Relaxed point defects in Tl2CN2 (P-1)

Each is one defect in a periodic cell, named by the atoms that it adds and removes. Nearby atoms may have rearranged, and its site needn't be the most stable one. Unless it was free, the lattice is the bulk crystal's, which may come from another functional.

One interstitial Tl atom (C12N24Tl25, charge +1), loosely relaxed in r2SCAN+rVV10:
61
Lattice="-10.6941 0.0059 -0.0103 4.074 -3.7988 -9.2091 1.1574 -8.1479 9.2167" pbc="T T T"
N -5.63 -4.086 -8.487
N -2.784 -2.936 -6.537
N 2.615 -2.873 -6.42
Tl -1.106 -4.82 -6.098
Tl -6.488 -4.734 -6.124
C -3.84 -2.876 -5.906
C 1.489 -2.885 -5.924
N 0.329 -2.846 -5.49
N -4.94 -2.802 -5.348
N -4.312 -6.667 -3.878
N 1.043 -6.638 -3.852
C -5.413 -6.667 -3.319
C -0.051 -6.63 -3.281
Tl 2.529 -8.544 -2.999
Tl -0.113 -2.727 -3.003
Tl -2.791 -8.488 -2.906
Tl -2.867 -4.836 -2.906
Tl -5.434 -2.621 -2.865
Tl 2.53 -4.829 -2.836
N -6.467 -6.692 -2.678
N -1.101 -6.633 -2.631
N -3.739 -5.972 -0.654
N -0.995 -0.411 -0.731
Tl 2.196 -10.99 -0.626
N 1.633 -5.927 -0.6
Tl -5.373 -7.825 -0.527
Tl -0.115 -7.846 -0.473
Tl -8.183 -2.038 -0.514
Tl -2.704 -2.368 -0.437
C -2.721 -6.11 0.037
C -5.492 -0.465 0.023
C -0.02 -0.334 0.025
C -8.047 -6.023 0.091
Tl -2.765 -10.33 0.341
Tl -5.405 -4.235 0.376
Tl 0.014 -4.25 0.366
N -1.698 -6.237 0.716
N -4.472 -0.714 0.673
N -7.032 -6.157 0.784
Tl 2.808 -8.826 1.361
N -4.195 -4.966 2.668
N 1.136 -4.9 2.698
Tl -0.087 -9.143 2.884
Tl -2.559 -3.026 2.895
Tl -7.926 -2.906 2.864
Tl -5.156 -9.115 2.96
Tl -2.558 -6.845 3.073
C -5.246 -4.861 3.298
C 0.049 -4.909 3.282
Tl -7.892 -6.536 3.42
N -1.079 -4.904 3.782
N -6.341 -4.717 3.855
N -5.737 -8.868 5.346
N -0.449 -8.928 5.324
C -6.863 -8.914 5.857
C -1.517 -8.889 5.935
Tl -4.424 -7.013 6.339
N -7.942 -8.976 6.442
Tl 1.083 -7.142 6.416
N -2.539 -8.845 6.632
N -5.321 -8.327 8.551

N in place of one C atom (C11N25Tl24, charge +1), relaxed in r2SCAN+rVV10:
60
Lattice="-10.6941 0.0059 -0.0103 4.074 -3.7988 -9.2091 1.1574 -8.1479 9.2167" pbc="T T T"
N -5.579 -3.898 -8.57
N -0.245 -3.914 -8.558
N -2.839 -3.027 -6.486
N 2.514 -3.021 -6.482
Tl -6.476 -4.88 -6.275
Tl -1.13 -4.88 -6.279
C -3.915 -3.005 -5.891
C 1.441 -3.003 -5.878
N -5.038 -2.967 -5.367
N 0.323 -2.972 -5.349
N 1.023 -6.751 -3.851
N -4.319 -6.787 -3.849
C -0.1 -6.75 -3.332
C -5.442 -6.74 -3.333
Tl -2.85 -8.703 -2.91
Tl 2.488 -8.58 -2.901
Tl -2.866 -4.961 -2.939
Tl 2.459 -4.867 -2.925
Tl -5.366 -2.776 -2.91
Tl -0.224 -2.77 -2.937
N -1.18 -6.768 -2.74
N -6.521 -6.71 -2.738
N -3.756 -5.855 -0.673
N 1.584 -5.856 -0.661
Tl -5.462 -7.773 -0.469
Tl -0.117 -7.782 -0.439
Tl -2.715 -1.809 -0.421
Tl -8.036 -1.856 -0.303
C -8.075 -5.969 -0.007
C -2.721 -5.973 -0.006
C -5.35 -0.016 -0.021
Tl -2.693 -10.131 0.42
Tl 2.596 -10.135 0.447
Tl -5.324 -4.172 0.466
Tl 0.007 -4.168 0.47
N -7.039 -6.089 0.659
N -1.688 -6.09 0.66
Tl -5.331 -9.303 2.744
N -4.291 -5.178 2.711
N 1.061 -5.193 2.734
Tl -0.009 -9.244 2.884
Tl -7.921 -7.038 2.923
Tl -2.593 -7.04 2.943
Tl -7.958 -3.293 2.924
Tl -2.62 -3.276 2.895
C -5.364 -5.178 3.318
C -0.014 -5.187 3.337
N -6.482 -5.163 3.848
N -1.131 -5.166 3.868
N -0.446 -8.965 5.366
N -5.841 -8.915 5.359
N -6.899 -8.895 5.89
C -1.57 -8.943 5.882
Tl -4.213 -6.993 6.346
Tl 0.848 -6.989 6.258
N -7.93 -8.885 6.469
N -2.652 -8.936 6.472
N -5.226 -8.061 8.52
N 0.134 -8.02 8.524
C -9.525 -8.132 9.18

N in place of one Tl atom (C12N25Tl23, charge +2), loosely relaxed in r2SCAN+rVV10:
60
Lattice="-10.6941 0.0059 -0.0103 4.074 -3.7988 -9.2091 1.1574 -8.1479 9.2167" pbc="T T T"
N -5.561 -3.942 -8.594
N -0.249 -3.865 -8.638
N -2.759 -3.022 -6.538
Tl -1.089 -4.873 -6.415
Tl -6.399 -4.839 -6.322
C -3.737 -3.246 -5.803
C 1.733 -2.48 -5.674
N 0.606 -2.808 -5.508
N -4.712 -3.526 -5.117
N 1.017 -6.827 -3.865
N -4.355 -6.851 -3.795
C -0.116 -6.82 -3.365
C -5.485 -6.817 -3.295
Tl -2.903 -8.748 -2.883
Tl 2.438 -8.646 -2.908
Tl -2.914 -5.009 -2.888
Tl 2.457 -4.931 -2.946
Tl -5.344 -2.805 -2.852
Tl -0.306 -2.846 -2.881
N -1.204 -6.831 -2.789
N -6.573 -6.801 -2.717
N 1.543 -5.856 -0.693
N -3.832 -5.907 -0.613
Tl -0.178 -7.77 -0.472
Tl -5.514 -7.803 -0.362
Tl -8.007 -1.858 -0.382
Tl -2.739 -1.793 -0.417
C -5.457 -11.929 -0.006
C -2.773 -6 0.021
C 2.578 -5.956 -0.024
Tl 2.539 -10.027 0.314
Tl -2.803 -10.124 0.549
Tl -5.363 -4.181 0.481
Tl -0.02 -4.171 0.462
N -7.083 -6.054 0.637
N -1.718 -6.096 0.656
N 0.987 -5.152 2.706
N -4.355 -5.209 2.754
Tl -0.159 -9.127 2.873
Tl -2.764 -7.089 2.906
Tl -7.98 -6.999 2.853
Tl -2.604 -3.352 2.876
N -6.605 -10.377 3.046
Tl -7.995 -3.278 2.967
C -5.441 -5.173 3.334
C -0.07 -5.223 3.341
N -5.694 -9.609 3.59
N -6.569 -5.129 3.84
N -1.171 -5.281 3.9
N -5.894 -9.05 4.761
N -0.417 -9.061 5.377
C -6.997 -9.124 5.483
C -1.563 -8.999 5.853
Tl -4.295 -7.038 6.218
N -7.84 -9.019 6.309
Tl 0.86 -7.053 6.271
N -2.663 -8.944 6.396
N -5.235 -8.034 8.441
N 0.107 -7.986 8.586
C -4.201 -8.125 9.111

N in place of one Tl atom (C12N25Tl23, charge -2), loosely relaxed in r2SCAN+rVV10:
60
Lattice="-10.6941 0.0059 -0.0103 4.074 -3.7988 -9.2091 1.1574 -8.1479 9.2167" pbc="T T T"
N -0.205 -4.013 -8.593
N -5.536 -3.957 -8.534
N -2.807 -2.898 -6.618
Tl -1.223 -4.807 -6.292
N 2.559 -3.128 -6.348
Tl -6.187 -4.808 -6.162
C -3.871 -2.762 -6.021
C 1.464 -3.114 -5.785
N -4.99 -2.617 -5.503
N 0.331 -3.065 -5.289
N -4.271 -6.903 -3.989
N 1.045 -6.52 -3.839
C -5.401 -6.814 -3.496
C -0.074 -6.545 -3.321
Tl -2.936 -4.902 -3.22
N -6.512 -6.72 -2.967
Tl -5.366 -2.53 -3.045
Tl -2.725 -8.603 -2.904
Tl 2.562 -4.794 -2.899
Tl -0.119 -2.587 -2.91
Tl 2.431 -8.521 -2.674
N -1.157 -6.589 -2.735
N -3.733 -5.679 -0.871
N 1.527 -5.823 -0.557
Tl -5.353 -7.737 -0.548
Tl -2.757 -1.937 -0.49
Tl -8.074 -1.83 -0.46
Tl -0.164 -7.674 -0.399
C -2.705 -5.756 -0.196
C -8.036 -5.972 -0.073
C -5.322 -0.073 -0.033
C -0.02 -0.136 0.118
Tl -5.415 -4.022 0.265
Tl -2.729 -10.157 0.37
N -6.911 -6.083 0.402
Tl 2.649 -10.26 0.477
N -1.689 -5.863 0.504
Tl 0.041 -4.008 0.459
N -4.285 -4.894 2.318
Tl -2.873 -7.037 2.565
Tl -8.065 -4.624 2.804
Tl -5.635 -9.064 2.855
Tl 0.425 -8.877 2.912
Tl -2.482 -3.249 2.952
C -5.124 -5.069 3.223
N 0.424 -6.112 3.476
N 1.663 -6.617 3.734
C -0.656 -5.758 3.921
N -1.844 -5.379 4.106
N -5.982 -5.291 4.061
N -5.754 -8.821 5.32
N -0.302 -8.801 5.356
C -6.851 -8.843 5.887
C -1.421 -8.801 5.874
Tl 1.252 -6.834 6.17
Tl -4.248 -6.955 6.27
N -7.906 -8.88 6.52
N -2.503 -8.821 6.469
N -5.204 -8.086 8.535
N 0.045 -8.244 8.778

N in place of one Tl atom (C12N25Tl23, charge -4), loosely relaxed in r2SCAN+rVV10:
60
Lattice="-10.6941 0.0059 -0.0103 4.074 -3.7988 -9.2091 1.1574 -8.1479 9.2167" pbc="T T T"
N -5.57 -3.856 -8.594
N -0.233 -3.954 -8.497
N 2.377 -3.206 -6.558
Tl -6.482 -4.901 -6.373
Tl -1.286 -4.793 -6.261
N -2.903 -2.835 -6.341
C 1.343 -3.127 -5.907
C -3.945 -3.082 -5.721
N 0.254 -3.004 -5.32
N -4.991 -3.358 -5.143
N -4.295 -6.76 -3.864
N 0.937 -6.619 -3.839
C -5.489 -6.594 -3.558
C -0.163 -6.666 -3.283
N -6.666 -6.445 -3.267
Tl 2.606 -8.488 -2.902
Tl -2.933 -4.89 -2.906
Tl 2.365 -4.718 -2.935
Tl -0.156 -2.666 -2.871
Tl -5.567 -2.616 -2.87
Tl -2.937 -8.634 -2.75
N -1.221 -6.721 -2.655
N 1.596 -5.849 -0.705
N -3.734 -5.811 -0.642
Tl -5.455 -7.94 -0.408
Tl -0.095 -7.849 -0.41
Tl -8.112 -1.784 -0.395
Tl -2.686 -1.792 -0.35
C -8.024 -5.941 -0.093
C -5.441 -11.893 -0.047
C -2.71 -6.016 0.019
C -5.31 -0.147 -0.027
Tl 2.633 -10.144 0.49
N -6.955 -6.043 0.495
Tl -0.032 -4.281 0.485
Tl -5.317 -4.18 0.501
Tl -2.956 -9.807 0.744
N -1.688 -6.22 0.676
N -4.68 -8.381 1.707
N 0.894 -5.283 2.65
Tl -6.704 -8.242 2.835
N -4.381 -5.071 2.788
Tl -0.017 -9.065 2.93
Tl -7.973 -3.636 2.864
Tl -2.697 -3.246 2.923
Tl -3.125 -7.373 3.094
C -0.126 -5.083 3.32
C -5.415 -5.168 3.461
N -1.18 -4.897 3.924
N -6.48 -5.304 4.059
N -5.792 -8.854 5.357
N -0.421 -8.941 5.394
C -6.882 -8.877 5.931
C -1.537 -8.923 5.925
Tl 1.052 -7.035 6.195
Tl -4.326 -7.026 6.331
N -7.959 -8.913 6.536
N -2.606 -8.925 6.529
N -5.133 -8.283 8.459
N 0.147 -7.995 8.499

N in place of one Tl atom (C12N25Tl23, charge +1, atomic moments summing to 0.7 μB), loosely relaxed in r2SCAN+rVV10:
60
Lattice="-10.6941 0.0059 -0.0103 4.074 -3.7988 -9.2091 1.1574 -8.1479 9.2167" pbc="T T T"
N -0.242 -3.839 -8.674
N -5.563 -3.925 -8.594
N -2.752 -3.042 -6.568
Tl -1.018 -4.84 -6.435
Tl -6.485 -4.736 -6.301
C -3.708 -3.302 -5.818
C 1.707 -2.492 -5.667
N 0.567 -2.825 -5.482
N -4.656 -3.622 -5.111
N 1.021 -6.846 -3.875
N -4.351 -6.863 -3.786
C -0.108 -6.832 -3.365
C -5.481 -6.83 -3.285
Tl 2.452 -4.951 -2.961
Tl -2.886 -8.752 -2.876
Tl 2.447 -8.702 -2.899
Tl -2.907 -4.995 -2.887
Tl -5.412 -2.773 -2.924
Tl -0.238 -2.837 -2.934
N -1.189 -6.836 -2.779
N -6.57 -6.814 -2.709
N 1.547 -5.851 -0.684
N -3.832 -5.913 -0.606
Tl -0.162 -7.785 -0.465
Tl -2.739 -1.781 -0.456
Tl -5.509 -7.819 -0.367
Tl -8.016 -1.829 -0.428
C -5.461 -11.918 -0.002
C -2.77 -6.003 0.022
C 2.587 -5.949 -0.023
Tl 2.567 -10.006 0.384
Tl -5.356 -4.169 0.457
Tl -0.02 -4.167 0.456
Tl -2.786 -10.101 0.556
N -7.068 -6.042 0.629
N -1.712 -6.094 0.654
N -4.363 -5.196 2.717
N 0.98 -5.153 2.703
Tl -0.105 -9.14 2.858
Tl -2.762 -7.126 2.905
Tl -7.946 -7.026 2.879
Tl -2.592 -3.367 2.877
Tl -8.018 -3.245 2.969
N -6.642 -10.398 3.115
C -5.436 -5.161 3.321
C -0.075 -5.237 3.336
N -5.727 -9.507 3.614
N -6.553 -5.119 3.849
N -1.176 -5.306 3.896
N -5.956 -9.019 4.874
N -0.427 -9.054 5.36
C -7.033 -9.095 5.572
C -1.57 -9.002 5.836
Tl -4.348 -7.086 6.135
Tl 0.924 -7.085 6.262
N -7.905 -9.041 6.397
N -2.67 -8.962 6.385
N -5.235 -8.006 8.419
N 0.098 -7.979 8.598
C -4.198 -8.097 9.081

N in place of one Tl atom (C12N25Tl23, charge -1, atomic moments summing to 0.6 μB), loosely relaxed in r2SCAN+rVV10:
60
Lattice="-10.6941 0.0059 -0.0103 4.074 -3.7988 -9.2091 1.1574 -8.1479 9.2167" pbc="T T T"
N -0.205 -3.979 -8.596
N -5.515 -4.021 -8.523
N -2.756 -2.789 -6.595
Tl -1.239 -4.835 -6.333
N 2.534 -3.124 -6.34
Tl -6.182 -4.775 -6.133
C -3.84 -2.676 -6.016
C 1.434 -3.124 -5.793
N -4.964 -2.564 -5.519
N 0.291 -3.088 -5.311
N -4.318 -6.894 -4.02
N 1.018 -6.668 -3.849
C -5.443 -6.847 -3.511
C -0.096 -6.658 -3.308
Tl -2.919 -4.944 -3.216
Tl -5.403 -2.588 -3.067
Tl -2.794 -8.706 -3.009
N -6.544 -6.798 -2.958
Tl 2.515 -4.868 -2.911
Tl -0.129 -2.683 -2.893
N -1.16 -6.666 -2.692
Tl 2.365 -8.577 -2.622
N -3.736 -5.716 -0.889
N 1.529 -5.883 -0.553
Tl -5.391 -7.727 -0.547
Tl -8.047 -1.868 -0.477
Tl -2.741 -1.899 -0.462
Tl -0.182 -7.752 -0.416
C -2.708 -5.805 -0.215
C -8.03 -5.965 -0.056
C -5.317 -0.046 -0.047
C 0.006 -0.156 0.127
Tl -5.343 -4.051 0.248
Tl -2.771 -10.165 0.305
N -6.899 -6.02 0.413
Tl 0.032 -4.059 0.398
Tl 2.656 -10.228 0.498
N -1.694 -5.921 0.486
N -4.171 -5.017 2.32
Tl -2.885 -7.13 2.512
Tl -7.979 -4.043 2.708
Tl -5.666 -9.058 2.873
Tl 0.207 -9.116 2.953
Tl -2.395 -3.338 2.963
C -5.068 -4.906 3.179
N 0.658 -5.775 3.536
N -8.807 -6.074 3.829
C -0.514 -5.794 3.982
N -5.988 -4.741 3.954
N -1.72 -5.538 4.098
N -5.813 -8.862 5.334
N -0.352 -8.908 5.394
C -6.916 -8.874 5.893
C -1.475 -8.88 5.907
Tl -4.289 -7.025 6.246
Tl 1.108 -6.971 6.336
N -7.977 -8.911 6.516
N -2.555 -8.873 6.502
N -5.196 -8.071 8.513
N 0.078 -8.214 8.773

N in place of one Tl atom (C12N25Tl23, charge -3, atomic moments summing to 0.7 μB), relaxed in r2SCAN+rVV10:
60
Lattice="-10.6941 0.0059 -0.0103 4.074 -3.7988 -9.2091 1.1574 -8.1479 9.2167" pbc="T T T"
N -5.566 -3.785 -8.59
N -0.233 -3.9 -8.529
N 2.397 -3.193 -6.561
Tl -6.451 -4.89 -6.375
N -2.882 -2.867 -6.379
Tl -1.261 -4.808 -6.303
C 1.36 -3.136 -5.916
C -3.918 -3.093 -5.737
N 0.263 -3.032 -5.334
N -4.959 -3.356 -5.144
N -4.295 -6.848 -3.851
N 0.948 -6.694 -3.79
C -5.494 -6.71 -3.559
C -0.166 -6.727 -3.258
N -6.679 -6.583 -3.285
Tl -2.948 -4.916 -2.961
Tl 2.388 -4.783 -2.955
Tl -0.149 -2.694 -2.873
Tl -5.558 -2.638 -2.88
Tl -2.914 -8.699 -2.767
Tl 2.544 -8.554 -2.841
N -1.237 -6.769 -2.654
N -3.788 -5.768 -0.675
N 1.584 -5.802 -0.666
Tl -0.098 -7.774 -0.352
Tl -2.68 -1.775 -0.357
Tl -8.102 -1.735 -0.381
Tl -5.407 -7.785 -0.32
C -8.025 -5.873 -0.074
C -5.302 -0.07 -0.067
C -5.441 -11.834 -0.039
C -2.763 -5.938 -0.005
Tl 2.629 -10.115 0.494
N -6.942 -5.944 0.497
Tl -0.03 -4.192 0.524
Tl -5.329 -4.055 0.49
Tl -2.882 -9.833 0.721
N -1.75 -6.106 0.676
N -4.62 -8.325 1.78
N 0.811 -5.338 2.704
N -4.385 -5.014 2.76
Tl 0.024 -9.126 2.939
Tl -6.71 -8.188 2.924
Tl -3.022 -7.167 2.93
Tl -7.999 -3.714 2.875
Tl -2.656 -3.247 2.98
C -5.405 -5.194 3.44
C -0.228 -5.247 3.355
N -1.317 -5.162 3.939
N -6.45 -5.414 4.045
N -5.816 -8.876 5.355
N -0.408 -8.943 5.387
C -6.901 -8.895 5.941
C -1.531 -8.931 5.903
Tl 1.045 -7.035 6.204
Tl -4.314 -7.052 6.274
N -2.608 -8.938 6.493
N -7.973 -8.928 6.553
N -5.123 -8.19 8.414
N 0.143 -7.95 8.511

C in place of one N atom (C13N23Tl24, charge -1), loosely relaxed in r2SCAN+rVV10:
60
Lattice="-10.6941 0.0059 -0.0103 4.074 -3.7988 -9.2091 1.1574 -8.1479 9.2167" pbc="T T T"
C -5.535 -3.855 -8.565
N -0.229 -3.903 -8.545
Tl -6.416 -4.854 -6.451
N 2.486 -3.003 -6.48
N -2.803 -3.019 -6.419
Tl -1.129 -4.887 -6.294
C 1.414 -3.008 -5.877
C -3.879 -3.009 -5.82
N 0.294 -3.001 -5.35
N -4.998 -2.987 -5.297
N 1.016 -6.784 -3.854
N -4.326 -6.803 -3.843
C -5.446 -6.768 -3.321
C -0.102 -6.765 -3.325
Tl 2.48 -4.873 -2.971
Tl -2.848 -8.699 -2.897
Tl 2.492 -8.669 -2.891
Tl -2.887 -4.904 -2.938
Tl -5.488 -2.689 -2.855
Tl -0.117 -2.701 -2.9
N -6.521 -6.75 -2.72
N -1.178 -6.763 -2.726
N 1.595 -5.858 -0.665
N -3.761 -5.848 -0.658
Tl -5.449 -7.778 -0.431
Tl -0.143 -7.846 -0.424
Tl -8.176 -1.758 -0.397
Tl -2.695 -1.782 -0.443
C -0.098 -11.927 -0.012
C 5.211 -11.907 -0.025
C -8.064 -5.962 -0.014
C -2.726 -5.971 0.005
Tl 2.639 -10.129 0.443
Tl 0.023 -4.174 0.435
Tl -5.364 -4.11 0.446
Tl -2.82 -10.133 0.472
N -7.026 -6.076 0.65
N -1.691 -6.094 0.669
N -4.28 -5.183 2.736
N 1.07 -5.221 2.727
Tl -5.322 -9.295 2.89
Tl -0.027 -9.25 2.881
Tl -7.896 -7.064 2.927
Tl -2.586 -7.047 2.946
Tl -7.984 -3.271 2.911
Tl -2.582 -3.241 2.903
C -5.36 -5.177 3.327
C -0.004 -5.199 3.331
N -6.482 -5.156 3.847
N -1.119 -5.16 3.861
N -5.776 -8.969 5.345
N -0.452 -8.959 5.356
C -6.912 -8.945 5.837
C -1.568 -8.933 5.887
Tl -4.35 -7.079 6.265
Tl 0.984 -7.069 6.308
N -8.009 -8.932 6.392
N -2.64 -8.921 6.493
N -5.192 -8.006 8.518
N 0.07 -8.017 8.53

Tl in place of one N atom (C12N23Tl25, charge +2), loosely relaxed in r2SCAN+rVV10:
60
Lattice="-10.6941 0.0059 -0.0103 4.074 -3.7988 -9.2091 1.1574 -8.1479 9.2167" pbc="T T T"
N -5.654 -3.76 -8.471
N -0.252 -4.183 -8.377
N 2.368 -3.18 -6.55
N -2.979 -2.943 -6.35
Tl -6.439 -4.861 -6.152
Tl -1.247 -4.903 -6.08
C 1.329 -3.082 -5.893
C -4.045 -2.787 -5.765
N 0.245 -2.999 -5.311
N -5.173 -2.634 -5.249
N -4.285 -6.859 -3.898
N 1.011 -6.822 -3.816
C -5.433 -6.766 -3.443
C -0.113 -6.806 -3.298
Tl -2.863 -4.961 -3.065
Tl -2.866 -8.753 -2.968
Tl 2.578 -8.604 -2.955
Tl 2.395 -4.833 -3.047
N -6.54 -6.681 -2.914
Tl -0.222 -2.751 -2.874
N -1.196 -6.799 -2.71
Tl -5.461 -2.857 -2.733
N -3.836 -5.657 -0.756
N 1.559 -5.605 -0.701
Tl -5.475 -7.626 -0.603
Tl -2.684 -1.909 -0.411
Tl -0.086 -7.487 -0.324
Tl -8.13 -1.848 -0.269
C -8.082 -5.785 -0.09
C -2.781 -5.722 -0.121
C 5.192 -11.891 0.028
C -5.373 -0.24 0.198
Tl 2.375 -10.282 0.379
Tl -2.613 -10.106 0.482
N -7.036 -5.98 0.538
N -1.732 -5.785 0.531
Tl 0.018 -3.936 0.531
Tl -5.372 -4.035 0.554
Tl -5.511 -9.622 2.118
Tl -2.502 -6.988 2.612
N 1.044 -5.285 2.677
N -4.279 -5.176 2.712
Tl -7.912 -7.108 2.761
Tl -7.964 -3.367 2.86
Tl -2.622 -3.265 2.937
Tl -0.054 -9.227 3.017
C -0.025 -5.272 3.288
C -5.364 -5.219 3.293
N -6.493 -5.254 3.799
N -1.144 -5.247 3.821
Tl -4.652 -8.186 4.645
N -0.572 -8.997 5.477
C -6.695 -9.313 5.875
C -1.704 -8.883 5.958
N -7.796 -9.031 6.194
Tl 0.912 -7.103 6.232
N -2.817 -8.787 6.496
Tl -4.129 -6.528 7.153
N 0.111 -8.052 8.525
N -5.247 -8.194 8.758

Tl in place of one N atom (C12N23Tl25, charge -2, atomic moments summing to 0.8 μB), loosely relaxed in r2SCAN+rVV10:
60
Lattice="-10.6941 0.0059 -0.0103 4.074 -3.7988 -9.2091 1.1574 -8.1479 9.2167" pbc="T T T"
N -5.626 -4.034 -8.558
N -0.275 -4.2 -8.364
N -2.858 -2.994 -6.516
Tl -6.461 -5.065 -6.244
Tl -1.125 -4.905 -6.101
C -3.823 -3.278 -5.792
N 2.733 -3.167 -5.573
C 1.516 -3.107 -5.442
N 0.293 -3.021 -5.246
N -4.773 -3.62 -5.098
N -4.265 -6.784 -3.9
N 1.014 -6.599 -3.882
C -5.396 -6.596 -3.444
C -0.088 -6.693 -3.32
Tl -5.731 -2.476 -3.103
Tl -2.761 -8.783 -2.992
Tl 2.556 -8.328 -2.964
Tl -2.922 -4.842 -2.999
N -6.493 -6.434 -2.908
Tl 2.401 -4.684 -2.806
Tl -0.285 -2.626 -2.844
N -1.149 -6.783 -2.708
N -3.809 -5.734 -0.735
Tl -5.411 -7.738 -0.632
N 1.532 -5.915 -0.62
Tl -0.232 -7.719 -0.364
Tl -2.813 -1.999 -0.428
Tl -8.067 -1.905 -0.426
C -2.777 -5.788 -0.058
Tl 2.327 -10.145 -0.008
C 2.591 -6.057 0.004
C -0.039 -0.189 -0.02
C -5.396 -0.246 0.205
Tl -5.485 -4.12 0.276
Tl 0.045 -4.053 0.398
Tl -2.821 -10.169 0.59
N -7.042 -6.183 0.608
N -1.744 -5.854 0.611
Tl -6.093 -9.476 2.026
N -4.281 -5.142 2.582
N 1.015 -5.016 2.613
Tl 0.112 -9.337 2.81
Tl -2.457 -7.015 2.846
Tl -2.669 -3.204 2.829
Tl -7.886 -3.205 2.85
Tl -8.056 -7.072 3.071
C -5.348 -5.114 3.192
C -0.035 -5.013 3.254
N -6.458 -5.079 3.741
N -1.131 -5.029 3.83
Tl -4.997 -8.053 4.422
N -0.45 -8.864 5.268
C -7.278 -8.278 5.765
C -1.512 -8.966 5.899
Tl 0.75 -6.905 6.324
N -2.518 -9.071 6.594
N -7.903 -8.888 6.563
Tl -3.823 -6.837 6.914
N 0.092 -8.285 8.513
N -5.262 -8.197 8.759

Tl in place of one N atom (C12N23Tl25, charge +1, atomic moments summing to 0.5 μB), loosely relaxed in r2SCAN+rVV10:
60
Lattice="-10.6941 0.0059 -0.0103 4.074 -3.7988 -9.2091 1.1574 -8.1479 9.2167" pbc="T T T"
N -5.624 -3.911 -8.573
N -0.248 -4.169 -8.312
N -2.938 -3.013 -6.379
N 2.42 -3.232 -6.348
Tl -6.443 -4.94 -6.209
Tl -1.246 -4.945 -6.045
C 1.335 -3.127 -5.791
C -4.038 -2.92 -5.834
N -5.184 -2.832 -5.365
N 0.212 -3.028 -5.274
N -4.272 -6.806 -3.907
N 1.013 -6.785 -3.816
C -5.416 -6.694 -3.448
C -0.103 -6.777 -3.282
Tl -2.855 -4.929 -3.021
Tl 2.4 -4.781 -3.041
Tl -2.818 -8.742 -2.926
Tl 2.59 -8.503 -2.943
N -6.519 -6.591 -2.914
Tl -5.49 -2.767 -2.867
Tl -0.267 -2.718 -2.846
N -1.181 -6.774 -2.685
N -3.799 -5.682 -0.74
N 1.593 -5.609 -0.712
Tl -5.444 -7.655 -0.611
Tl -2.712 -1.87 -0.406
Tl -0.063 -7.527 -0.301
Tl -8.102 -1.963 -0.336
C -8.059 -5.803 -0.09
C -2.769 -5.768 -0.066
Tl 2.473 -10.153 0.307
C -5.38 -0.277 0.271
Tl -5.361 -4.053 0.445
Tl -2.659 -10.21 0.466
Tl -0.008 -3.969 0.504
N -7.024 -6.017 0.553
N -1.742 -5.852 0.617
Tl -5.618 -9.566 2.22
Tl -7.955 -7.091 2.744
Tl -2.496 -6.997 2.744
N 1.051 -5.245 2.676
N -4.296 -5.136 2.668
Tl -7.949 -3.321 2.848
Tl -0.029 -9.316 2.934
Tl -2.621 -3.22 2.909
C -5.374 -5.165 3.26
C -0.013 -5.211 3.296
N -6.491 -5.215 3.795
N -1.125 -5.168 3.839
Tl -5.004 -7.797 4.651
N -0.557 -8.977 5.393
C -6.783 -9.216 5.909
C -1.682 -8.914 5.903
N -7.902 -8.979 6.194
Tl 0.884 -7.062 6.215
N -2.775 -8.869 6.477
Tl -3.901 -6.684 7.217
N 0.105 -8.045 8.492
N -5.262 -8.281 8.831
C 1.131 -8.157 9.176

One C vacancy (C11N24Tl24, charge -3, atomic moments summing to 0.7 μB), loosely relaxed in r2SCAN+rVV10:
59
Lattice="-10.694 0.0057 -0.0108 4.0735 -3.7991 -9.209 1.1577 -8.1481 9.2166" pbc="T T T"
N -0.337 -4.104 -8.474
Tl -6.613 -4.755 -7.422
N -2.799 -3.073 -6.451
N 2.52 -2.966 -6.271
Tl -1.179 -4.939 -6.238
C -3.878 -2.996 -5.848
C 1.405 -3.003 -5.771
N 0.247 -3.033 -5.32
N -4.986 -2.899 -5.328
N -4.34 -6.81 -3.844
N 1.012 -6.796 -3.845
C -5.451 -6.772 -3.305
C -0.098 -6.787 -3.306
Tl -2.856 -4.93 -2.96
Tl 2.473 -4.876 -2.985
Tl 2.604 -8.788 -2.877
Tl -2.878 -8.725 -2.911
Tl -5.474 -2.654 -2.923
Tl -0.169 -2.636 -2.873
N -6.524 -6.753 -2.7
N -1.168 -6.794 -2.692
N 1.603 -5.861 -0.693
N -3.751 -5.804 -0.676
Tl -2.756 -2.003 -0.5
Tl -0.076 -7.903 -0.427
Tl -5.451 -7.749 -0.358
Tl -8.224 -1.447 -0.444
N -1.211 -0.415 -0.216
C -2.731 -5.972 -0.001
C 2.615 -5.976 0.005
N -4.258 -11.527 0.205
Tl 2.767 -10.505 0.438
Tl -0.014 -4.193 0.356
Tl -5.388 -4.038 0.429
Tl -2.697 -9.927 0.502
N -7.066 -6.084 0.692
N -1.711 -6.139 0.674
N 1.061 -5.191 2.699
N -4.294 -5.149 2.691
Tl -5.285 -9.306 2.867
Tl 0.011 -9.285 2.908
Tl -8.065 -3.151 2.874
Tl -2.583 -3.214 2.902
Tl -7.942 -7.064 2.986
Tl -2.609 -7.013 2.956
C -5.364 -5.155 3.305
C -0.012 -5.172 3.303
N -6.474 -5.147 3.844
N -1.123 -5.135 3.843
N -0.479 -9.043 5.326
N -5.711 -8.911 5.319
C -6.869 -8.942 5.77
C -1.587 -8.945 5.846
Tl -4.286 -7.006 6.236
N -7.984 -8.979 6.271
N -2.665 -8.867 6.448
Tl 1.145 -7.193 7.421
N -5.124 -7.833 8.464
C -4.188 -8.143 9.208
